Relaxed structures from a DFT study of the aqueous cleavage of the Si-O bond of Si(OPO(OH)2)(OSiH3)2-OSiH3 (a cluster model of SiO2) by HF; 3 further explicit waters

They can include metastable forms and fragments. Learned potentials proposed many of the starting structures.

The reactants' complex (1 F, 18 H, 10 O, 1 P and 4 Si atoms, singlet), relaxed in B3LYP-D4 in a continuum of water:
34
pbc="F F F"
O -1.205 -2.389 0.014
P -0.815 -1.721 -1.336
O -2.031 -1.436 -2.148
O 0.189 -2.603 -2.123
O -0.002 -0.415 -0.976
Si -0.212 0.989 -0.146
O -0.59 2.169 -1.164
Si -1.68 3.241 -1.793
O -1.348 0.801 0.964
Si -2.26 0.117 2.154
O 1.238 1.304 0.518
Si 2.132 2.671 0.872
F -3.584 0.441 -1.797
O 2.594 -1.174 0.947
O 2.573 -2.729 -1.288
O 0.577 -2.801 1.766
H -2.966 -0.316 -1.933
H 1.169 -2.653 -1.777
H -1.004 4.556 -1.873
H -2.862 3.336 -0.908
H -2.07 2.796 -3.148
H -3.431 -0.548 1.544
H -1.446 -0.861 2.911
H -2.707 1.204 3.055
H 1.29 3.614 1.643
H 3.286 2.215 1.674
H 2.583 3.299 -0.389
H 0.23 -2.49 2.617
H 1.341 -2.205 1.559
H 3.4 -1.063 1.474
H 2.221 -0.278 0.825
H 3.188 -2.383 -1.953
H -0.46 -2.56 0.718
H 2.661 -2.13 -0.504

The products' complex (1 F, 18 H, 10 O, 1 P and 4 Si atoms, singlet), relaxed in B3LYP-D4 in a continuum of water:
34
pbc="F F F"
O 2.708 -1.311 -1.546
P 1.606 -1.156 -0.473
O 1.969 -2.226 0.593
O 1.409 0.228 0.055
O 0.256 -1.658 -1.146
Si -1.311 -1.213 -1.292
O -2.191 -1.829 -0.113
Si -3.194 -1.726 1.198
O -1.469 0.371 -1.42
Si -0.873 1.862 -1.832
O -0.497 0.306 1.92
Si -1.346 1.617 2.467
F -1.777 -1.901 -2.658
O 3.109 0.671 -3.047
O 0.516 -2.101 2.683
O 2.826 2.348 -0.95
H 1.377 -2.22 1.443
H 0.212 0.411 1.233
H -4.388 -2.552 0.912
H -2.484 -2.252 2.383
H -3.594 -0.318 1.409
H -0.47 2.581 -0.607
H 0.279 1.694 -2.745
H -1.963 2.594 -2.514
H -2.281 2.125 1.435
H -2.112 1.151 3.645
H -0.425 2.714 2.858
H 2.337 1.635 -0.476
H 2.355 0.824 -3.64
H 2.848 -0.509 -2.204
H -0.17 -2.786 2.709
H 0.033 -1.249 2.539
H 3.06 1.4 -2.371
H 3.646 2.474 -0.448

An intermediate (1 F, 18 H, 10 O, 1 P and 4 Si atoms, singlet), relaxed in B3LYP-D4 in a continuum of water:
34
pbc="F F F"
O -2.254 0.182 2.651
P -2.153 -0.256 1.223
O -2.206 -1.835 1.119
O -3.392 0.303 0.442
O -0.877 0.196 0.501
Si 0.505 -0.388 -0.455
O 1.528 0.487 0.532
Si 3.188 0.47 0.663
O 0.109 -1.981 -0.122
Si 0.865 -3.404 -0.554
O -0.109 0.329 -1.828
Si 0.625 0.676 -3.281
F 1.888 -0.951 -1.36
O -2.889 0.304 -2.089
O -0.979 2.111 3.571
O 0.57 2.77 1.723
H -1.38 -2.161 0.667
H -3.279 0.275 -0.573
H 3.5 1.332 1.827
H 3.832 1.034 -0.545
H 3.682 -0.901 0.92
H 2.232 -3.471 0.006
H 0.034 -4.475 0.044
H 0.894 -3.569 -2.024
H 1.88 1.432 -3.066
H 0.892 -0.555 -4.058
H -0.34 1.519 -4.023
H 0.837 1.937 1.262
H -3.113 -0.528 -2.534
H -1.905 0.311 -2.034
H -0.315 2.41 2.803
H -0.448 1.812 4.33
H 0.099 3.298 1.058
H -1.521 1.286 3.202

An intermediate (1 F, 18 H, 10 O, 1 P and 4 Si atoms, singlet), relaxed in B3LYP-D4 in a continuum of water:
34
pbc="F F F"
O 2.071 2.652 -0.172
P 1.253 1.8 -1.07
O 2.014 0.539 -1.626
O 0.758 2.567 -2.334
O -0.033 1.266 -0.351
Si -0.78 -0.137 0.157
O -2.274 -0.05 0.829
Si -3.849 -0.22 0.349
O 0.106 -1.512 0.148
Si 0.313 -2.797 -0.871
O -0.148 0.231 1.892
Si -1.096 0.268 3.293
F -1.43 -0.425 -1.411
O 3.529 -0.72 0.149
O 2.263 0.901 2.021
O -1.177 1.337 -3.501
H 2.593 0.044 -0.97
H 0.006 2.104 -2.856
H -4.677 -0.037 1.562
H -4.075 -1.571 -0.214
H -4.195 0.811 -0.656
H 0.794 -2.354 -2.2
H 1.331 -3.672 -0.246
H -0.959 -3.542 -1.024
H -1.787 -1.023 3.468
H -0.111 0.471 4.38
H -2.045 1.398 3.259
H 0.874 0.487 1.972
H 4.477 -0.542 0.039
H 3.454 -1.687 0.188
H 2.773 0.226 1.517
H 2.286 1.684 1.424
H -1.357 0.634 -2.841
H -0.903 0.869 -4.306
